Relaxed structures: P63/mmc Zr(0001) on F-43m BAs(111)B

13 cells of Zr(0001) on 12 of BAs(111)B, with [2-750] along [1-21]; the film is strained by +0.4% and +0.4% in the plane and −0.2% along its normal. The learned potential PET-MAD placed the film on the substrate, for up to three pairs of terminations. DFT then relaxed up to 6 Å on each side of the interface, with the rest of the substrate held and the rest of the film rigid, and the same atoms of each slab alone.

The interface (As96B96Zr65), relaxed in r2SCAN+rVV10:
257
Lattice="0 11.7097 0 -10.1409 -5.8548 0 0 0 46.08" pbc="T T F"
B -8.447 -4.798 7.003
B -10.07 -1.989 7.001
B -6.825 -1.984 7.004
B -5.067 1.057 7.003
B -6.69 3.866 7.001
B -3.445 3.871 7.004
B -1.687 6.912 7.003
B -3.31 9.72 7.001
B -0.064 9.726 7.004
As -8.448 -0.839 7.143
As -1.688 -0.839 7.143
As -10.026 1.893 7.143
As -6.873 1.886 7.145
As -3.265 1.893 7.143
As -0.113 1.885 7.145
As -5.068 5.016 7.143
As -6.646 7.748 7.143
As -3.493 7.74 7.145
As -5.067 -0.972 7.204
As -8.447 4.883 7.204
As -1.687 4.883 7.204
B -8.447 -0.965 9.292
B -5.067 -0.973 9.35
B -1.687 -0.965 9.292
B -10.131 1.949 9.293
B -6.765 1.949 9.292
B -3.371 1.949 9.293
B -0.004 1.949 9.292
B -8.447 4.881 9.35
B -5.067 4.89 9.292
B -1.687 4.881 9.35
B -6.751 7.804 9.293
B -3.385 7.804 9.292
As -8.448 -2.924 9.984
As -10.134 0.005 9.998
As -6.761 0.005 9.998
As -3.373 0.005 9.998
As -0.001 0.005 9.998
As -8.448 2.926 9.998
As -5.068 2.931 9.984
As -1.688 2.926 9.998
As -6.753 5.86 9.998
As -3.381 5.86 9.998
As -5.068 8.781 9.998
As -1.687 8.786 9.984
B -8.451 -2.927 12.056
B -5.07 -2.927 12.056
B -6.761 0 12.056
B -3.38 0 12.056
B 0 0 12.056
B -8.451 2.927 12.056
B -5.07 2.927 12.056
B -1.69 2.927 12.056
B -6.761 5.855 12.056
B -3.38 5.855 12.056
B 0 5.855 12.056
B -1.69 8.782 12.056
As -8.451 -4.879 12.746
As -6.761 -1.952 12.746
As -3.38 -1.952 12.746
As -8.451 0.976 12.746
As -5.07 0.976 12.746
As -1.69 0.976 12.746
As -6.761 3.903 12.746
As -3.38 3.903 12.746
As 0 3.903 12.746
As -5.07 6.831 12.746
As -1.69 6.831 12.746
As 0 9.758 12.746
B -8.451 -4.879 14.816
B -6.761 -1.952 14.816
B -3.38 -1.952 14.816
B -8.451 0.976 14.816
B -5.07 0.976 14.816
B -1.69 0.976 14.816
B -6.761 3.903 14.816
B -3.38 3.903 14.816
B 0 3.903 14.816
B -5.07 6.831 14.816
B -1.69 6.831 14.816
B 0 9.758 14.816
As -6.761 -3.903 15.506
As -8.451 -0.976 15.506
As -5.07 -0.976 15.506
As -1.69 -0.976 15.506
As -6.761 1.952 15.506
As -3.38 1.952 15.506
As 0 1.952 15.506
As -8.451 4.879 15.506
As -5.07 4.879 15.506
As -1.69 4.879 15.506
As -3.38 7.807 15.506
As 0 7.807 15.506
B -6.761 -3.903 17.576
B -8.451 -0.976 17.576
B -5.07 -0.976 17.576
B -1.69 -0.976 17.576
B -6.761 1.952 17.576
B -3.38 1.952 17.576
B 0 1.952 17.576
B -8.451 4.879 17.576
B -5.07 4.879 17.576
B -1.69 4.879 17.576
B -3.38 7.807 17.576
B 0 7.806 17.576
As -8.451 -2.927 18.266
As -5.07 -2.927 18.266
As -6.761 0 18.266
As -3.38 0 18.266
As 0 0 18.266
As -8.451 2.927 18.266
As -5.07 2.927 18.266
As -1.69 2.927 18.266
As -6.761 5.855 18.266
As -3.38 5.855 18.266
As 0 5.855 18.266
As -1.69 8.782 18.266
B -8.451 -2.927 20.336
B -5.07 -2.927 20.336
B -6.761 0 20.336
B -3.38 0 20.336
B 0 0 20.336
B -8.451 2.927 20.336
B -5.07 2.927 20.336
B -1.69 2.927 20.336
B -6.761 5.855 20.336
B -3.38 5.855 20.336
B 0 5.855 20.336
B -1.69 8.782 20.336
As -8.451 -4.879 21.026
As -6.761 -1.952 21.026
As -3.38 -1.952 21.026
As -8.451 0.976 21.026
As -5.07 0.976 21.026
As -1.69 0.976 21.026
As -6.761 3.903 21.026
As -3.38 3.903 21.026
As 0 3.903 21.026
As -5.07 6.831 21.026
As -1.69 6.831 21.026
As 0 9.758 21.026
B -6.763 -1.96 23.095
B -8.444 0.98 23.104
B -5.075 0.983 23.096
B -1.689 0.967 23.103
B -10.128 3.904 23.087
B -6.767 3.913 23.087
B -3.38 3.904 23.091
B 0 3.902 23.091
B -8.454 6.819 23.086
B -5.077 6.834 23.104
B -1.689 6.83 23.092
B -3.37 9.757 23.097
As -10.135 -3.91 23.762
As -6.784 -3.912 23.794
As -8.445 -0.979 23.782
As -5.069 -0.976 23.754
As -3.383 1.95 23.784
As -10.138 1.957 23.765
As -6.755 1.976 23.796
As -8.45 4.879 23.808
As -5.075 4.878 23.766
As -1.689 4.879 23.775
As -3.38 7.809 23.787
As -1.67 10.716 23.795
B -8.437 -0.964 25.845
B -5.069 -0.975 25.798
B -10.106 1.937 25.81
B -3.371 1.936 25.847
B -0.026 1.926 25.803
B -5.074 4.915 25.811
B -1.69 4.876 25.84
B -6.766 1.999 25.871
B -8.449 4.879 25.896
B -6.796 7.776 25.868
B -3.398 7.802 25.854
B -1.645 10.717 25.87
As -5.131 -2.912 26.513
As -3.362 -0.058 26.513
As -10.126 0.009 26.538
As -6.716 0.044 26.512
As -1.677 2.907 26.539
As -10.129 -5.836 26.637
As -8.515 -2.931 26.586
As -8.47 2.927 26.641
As -5.036 2.985 26.591
As -6.747 5.838 26.637
As -3.397 5.849 26.557
As -1.656 8.724 26.59
Zr -8.24 -0.802 28.612
Zr -3.316 1.695 28.607
Zr -3.635 7.908 28.608
B -8.862 -3.023 28.656
Zr -5.068 -0.98 28.703
B -4.942 3.329 28.663
B -1.404 8.488 28.663
Zr -6.719 -3.778 28.772
Zr -1.829 -0.991 28.765
Zr -6.67 1.849 28.768
Zr -0.919 3.409 29.147
Zr -0.761 6.312 29.146
Zr -3.382 4.984 29.195
Zr -9.535 -5.175 29.376
Zr -9.352 3.136 29.376
Zr -6.504 4.966 29.371
Zr -8.698 -2.331 31.189
Zr -4.451 2.824 31.185
Zr -2.11 8.276 31.196
Zr -5.367 -2.71 31.421
Zr -3.438 -0.357 31.401
Zr -6.449 0.121 31.407
Zr -1.266 1.774 31.547
Zr -9.351 0.986 31.558
Zr -4.654 6.056 31.566
Zr -7.282 3.347 31.68
Zr -7.72 6.656 31.671
Zr -0.226 10.488 31.674
Zr -1.699 4.912 31.791
Zr -9.762 -5.471 34.088
Zr -7.421 -3.219 34.088
Zr -5.081 -0.967 34.088
Zr -8.202 -0.066 34.088
Zr -2.741 1.285 34.088
Zr -5.861 2.186 34.088
Zr -8.982 3.087 34.088
Zr -0.401 3.537 34.088
Zr -3.521 4.438 34.088
Zr -6.641 5.338 34.088
Zr -1.181 6.689 34.088
Zr -4.301 7.59 34.088
Zr -1.961 9.842 34.088
Zr -5.605 -2.775 36.693
Zr -8.725 -1.874 36.693
Zr -3.265 -0.523 36.693
Zr -6.385 0.378 36.693
Zr -9.505 1.279 36.693
Zr -0.925 1.729 36.693
Zr -4.045 2.63 36.693
Zr -7.165 3.53 36.693
Zr -1.705 4.881 36.693
Zr -4.825 5.782 36.693
Zr -7.945 6.683 36.693
Zr -2.485 8.034 36.693
Zr -0.144 10.286 36.693
Zr -9.776 -5.479 39.114
Zr -7.435 -3.227 39.114
Zr -5.095 -0.975 39.114
Zr -8.216 -0.074 39.114
Zr -2.755 1.277 39.114
Zr -5.875 2.178 39.114
Zr -8.996 3.078 39.114
Zr -0.415 3.529 39.114
Zr -3.535 4.429 39.114
Zr -6.655 5.33 39.114
Zr -1.195 6.681 39.114
Zr -4.315 7.582 39.114
Zr -1.975 9.834 39.114

The strained slab of P63/mmc Zr(0001) alone (Zr65), relaxed in r2SCAN+rVV10:
65
Lattice="0 11.7097 0 -10.1409 -5.8548 0 0 0 24" pbc="T T F"
Zr -9.747 -5.473 6.984
Zr -7.407 -3.22 6.985
Zr -5.067 -0.966 6.986
Zr -8.186 -0.069 6.986
Zr -2.727 1.282 6.985
Zr -5.848 2.182 6.986
Zr -8.966 3.086 6.985
Zr -0.384 3.535 6.987
Zr -3.505 4.437 6.986
Zr -6.624 5.335 6.987
Zr -1.167 6.688 6.985
Zr -4.285 7.587 6.985
Zr -1.946 9.841 6.988
Zr -5.576 -2.774 9.384
Zr -8.696 -1.873 9.387
Zr -3.237 -0.521 9.387
Zr -6.358 0.38 9.388
Zr -9.478 1.281 9.384
Zr -0.896 1.73 9.385
Zr -4.017 2.632 9.384
Zr -7.136 3.532 9.387
Zr -1.675 4.883 9.386
Zr -4.796 5.785 9.387
Zr -7.917 6.685 9.384
Zr -2.457 8.036 9.387
Zr -0.115 10.288 9.387
Zr -9.737 -5.482 11.999
Zr -7.397 -3.231 11.999
Zr -5.056 -0.979 11.999
Zr -8.177 -0.078 11.999
Zr -2.716 1.273 11.999
Zr -5.837 2.174 11.999
Zr -8.957 3.075 11.999
Zr -0.376 3.525 11.999
Zr -3.496 4.426 11.999
Zr -6.617 5.327 11.999
Zr -1.156 6.678 11.999
Zr -4.276 7.578 11.999
Zr -1.936 9.83 11.999
Zr -5.58 -2.787 14.605
Zr -8.7 -1.886 14.605
Zr -3.24 -0.535 14.605
Zr -6.36 0.366 14.605
Zr -9.48 1.267 14.605
Zr -0.9 1.717 14.605
Zr -4.02 2.618 14.605
Zr -7.14 3.519 14.605
Zr -1.68 4.87 14.605
Zr -4.8 5.771 14.605
Zr -7.92 6.671 14.605
Zr -2.46 8.022 14.605
Zr -0.12 10.274 14.605
Zr -9.751 -5.49 17.026
Zr -7.411 -3.239 17.026
Zr -5.07 -0.987 17.026
Zr -8.191 -0.086 17.026
Zr -2.73 1.265 17.026
Zr -5.851 2.166 17.026
Zr -8.971 3.067 17.026
Zr -0.39 3.517 17.026
Zr -3.51 4.418 17.026
Zr -6.631 5.319 17.026
Zr -1.17 6.67 17.026
Zr -4.29 7.57 17.026
Zr -1.95 9.822 17.026

The interface (As96B96Zr65), relaxed in r2SCAN+rVV10:
257
Lattice="0 11.7097 0 -10.1409 -5.8548 0 0 0 48" pbc="T T F"
As -5.043 -2.898 7.226
As -8.424 2.957 7.226
As -1.663 2.957 7.226
B -6.549 -3.782 8.714
B -9.93 2.073 8.714
B -6.967 2.083 8.725
B -3.169 2.073 8.714
B -0.207 2.083 8.725
B -3.587 7.938 8.725
B -5.053 -1.204 8.777
B -8.433 4.651 8.777
B -1.673 4.651 8.777
B -8.432 -0.959 9.009
B -1.672 -0.959 9.009
B -5.052 4.896 9.009
As -10.099 -5.822 9.238
As -8.44 -2.928 9.238
As -6.718 0.033 9.238
As -3.383 0.029 9.237
As -5.059 2.927 9.238
As -6.764 5.884 9.237
As -3.338 5.888 9.238
As -0.003 5.883 9.237
As -1.679 8.782 9.238
As -5.09 -2.916 9.871
As -8.47 2.939 9.871
As -1.709 2.939 9.871
B -10.138 -5.841 11.442
B -6.758 0.014 11.442
B -3.381 0.015 11.441
B -6.762 5.87 11.441
B -3.377 5.869 11.442
B -0.001 5.87 11.441
B -8.453 -2.939 11.459
B -5.073 2.916 11.459
B -1.692 8.77 11.459
B -8.448 2.915 11.79
B -1.687 2.915 11.79
B -5.067 8.77 11.79
As -10.119 -1.923 12.218
As -6.786 -1.936 12.213
As -3.358 -1.923 12.218
As -8.451 0.942 12.221
As -1.691 0.942 12.221
As -5.068 0.97 12.16
As -6.738 3.932 12.218
As -3.405 3.919 12.213
As -8.448 6.825 12.16
As -5.071 6.797 12.221
As -1.688 6.825 12.16
As -0.025 9.773 12.213
B -8.451 -4.879 14.275
B -6.761 -1.952 14.275
B -3.38 -1.952 14.275
B -8.451 0.976 14.275
B -5.07 0.976 14.275
B -1.69 0.976 14.275
B -6.761 3.903 14.275
B -3.38 3.903 14.275
B 0 3.903 14.275
B -5.07 6.831 14.275
B -1.69 6.831 14.275
B 0 9.758 14.275
As -6.761 -3.903 14.965
As -8.451 -0.976 14.965
As -5.07 -0.976 14.965
As -1.69 -0.976 14.965
As -6.761 1.952 14.965
As -3.38 1.952 14.965
As 0 1.952 14.965
As -8.451 4.879 14.965
As -5.07 4.879 14.965
As -1.69 4.879 14.965
As -3.38 7.807 14.965
As 0 7.807 14.965
B -6.761 -3.903 17.035
B -8.451 -0.976 17.035
B -5.07 -0.976 17.035
B -1.69 -0.976 17.035
B -6.761 1.952 17.035
B -3.38 1.952 17.035
B 0 1.952 17.035
B -8.451 4.879 17.035
B -5.07 4.879 17.035
B -1.69 4.879 17.035
B -3.38 7.807 17.035
B 0 7.806 17.035
As -8.451 -2.927 17.725
As -5.07 -2.927 17.725
As -6.761 0 17.725
As -3.38 0 17.725
As 0 0 17.725
As -8.451 2.927 17.725
As -5.07 2.927 17.725
As -1.69 2.927 17.725
As -6.761 5.855 17.725
As -3.38 5.855 17.725
As 0 5.855 17.725
As -1.69 8.782 17.725
B -8.451 -2.927 19.795
B -5.07 -2.927 19.795
B -6.761 0 19.795
B -3.38 0 19.795
B 0 0 19.795
B -8.451 2.927 19.795
B -5.07 2.927 19.795
B -1.69 2.927 19.795
B -6.761 5.855 19.795
B -3.38 5.855 19.795
B 0 5.855 19.795
B -1.69 8.782 19.795
As -8.451 -4.879 20.485
As -6.761 -1.952 20.485
As -3.38 -1.952 20.485
As -8.451 0.976 20.485
As -5.07 0.976 20.485
As -1.69 0.976 20.485
As -6.761 3.903 20.485
As -3.38 3.903 20.485
As 0 3.903 20.485
As -5.07 6.831 20.485
As -1.69 6.831 20.485
As 0 9.758 20.485
B -8.451 -4.879 22.555
B -6.761 -1.952 22.555
B -3.38 -1.952 22.555
B -8.451 0.976 22.555
B -5.07 0.976 22.555
B -1.69 0.976 22.555
B -6.761 3.903 22.555
B -3.38 3.903 22.555
B 0 3.903 22.555
B -5.07 6.831 22.555
B -1.69 6.831 22.555
B 0 9.758 22.555
As -6.761 -3.903 23.245
As -8.451 -0.976 23.245
As -5.07 -0.976 23.245
As -1.69 -0.976 23.245
As -6.761 1.952 23.245
As -3.38 1.952 23.245
As 0 1.952 23.245
As -8.451 4.879 23.245
As -5.07 4.879 23.245
As -1.69 4.879 23.245
As -3.38 7.807 23.245
As 0 7.806 23.245
B -8.452 -0.994 25.281
B -5.056 -0.969 25.281
B -6.775 1.962 25.28
B -5.079 4.896 25.261
B -1.701 4.863 25.261
B -3.361 7.805 25.26
B -10.131 -3.879 25.359
B -6.775 -3.912 25.382
B -1.718 -0.979 25.359
B -3.364 1.944 25.381
B -8.433 4.857 25.358
B -0.002 7.823 25.381
As -6.762 0.001 25.878
As -5.095 2.963 25.905
As -0.019 5.815 25.905
As -3.38 5.855 25.889
As -5.026 8.785 25.906
As -10.139 5.853 25.973
As -8.461 -2.889 26.142
As -3.411 -0.028 26.14
As -8.413 2.915 26.137
As -1.663 2.975 26.087
As -6.732 5.808 26.086
As -1.745 8.781 26.087
B -6.762 0.002 27.878
B -5.243 3.142 27.869
B -0.097 5.595 27.869
B -3.38 5.854 27.902
B -4.797 8.826 27.871
B -10.139 5.854 28.022
B -1.61 3.135 28.233
B -6.619 5.681 28.233
B -1.915 8.746 28.235
B -8.36 -2.862 28.337
B -3.479 0.049 28.334
B -8.45 2.814 28.323
As -6.449 -1.917 28.564
As -8.579 0.699 28.567
As -5.251 1.229 28.565
As -3.512 3.957 28.606
As -1.672 6.685 28.606
As -4.957 6.917 28.607
As -1.673 1.099 28.669
As -8.349 6.756 28.669
As -0.115 9.706 28.664
Zr -5.828 3.567 30.108
Zr -0.174 4.87 30.102
Zr -4.136 9.114 30.111
Zr -3.38 5.852 30.717
Zr -9.658 -3.97 30.754
Zr -1.883 -0.528 30.753
Zr -2.463 2.775 30.776
Zr -8.748 4.481 30.752
Zr -6.51 6.589 30.776
Zr -1.177 8.189 30.77
Zr -7.401 -1.889 30.967
Zr -4.839 0.366 30.966
Zr -8.044 1.476 30.977
Zr -0.708 3.225 33.208
Zr -3.988 4.078 33.208
Zr -6.997 4.833 33.209
Zr -1.553 6.22 33.211
Zr -4.628 7.251 33.208
Zr -2.455 9.473 33.209
Zr -0.008 11.699 33.21
Zr -7.813 -3.745 33.337
Zr -5.456 -1.417 33.287
Zr -8.645 -0.451 33.281
Zr -3.017 0.954 33.328
Zr -6.199 1.835 33.295
Zr -9.482 2.761 33.331
Zr -9.616 -4.068 35.819
Zr -7.276 -1.816 35.819
Zr -1.815 -0.465 35.819
Zr -4.936 0.435 35.819
Zr -8.056 1.336 35.819
Zr -2.595 2.687 35.819
Zr -5.716 3.588 35.819
Zr -8.836 4.489 35.819
Zr -0.255 4.939 35.819
Zr -3.375 5.84 35.819
Zr -6.496 6.741 35.819
Zr -1.035 8.092 35.819
Zr -4.155 8.993 35.819
Zr -7.799 -3.624 38.425
Zr -5.459 -1.372 38.425
Zr -8.579 -0.472 38.425
Zr -3.119 0.879 38.425
Zr -6.239 1.78 38.425
Zr -9.36 2.681 38.425
Zr -0.779 3.131 38.425
Zr -3.899 4.032 38.425
Zr -7.019 4.933 38.425
Zr -10.14 5.833 38.425
Zr -1.559 6.284 38.425
Zr -4.679 7.185 38.425
Zr -2.339 9.437 38.425
Zr -9.63 -4.076 40.846
Zr -7.29 -1.825 40.846
Zr -1.829 -0.473 40.846
Zr -4.949 0.427 40.846
Zr -8.07 1.328 40.846
Zr -2.609 2.679 40.846
Zr -5.73 3.58 40.846
Zr -8.85 4.481 40.846
Zr -0.269 4.931 40.846
Zr -3.389 5.832 40.846
Zr -6.51 6.733 40.846
Zr -1.049 8.084 40.846
Zr -4.169 8.985 40.846
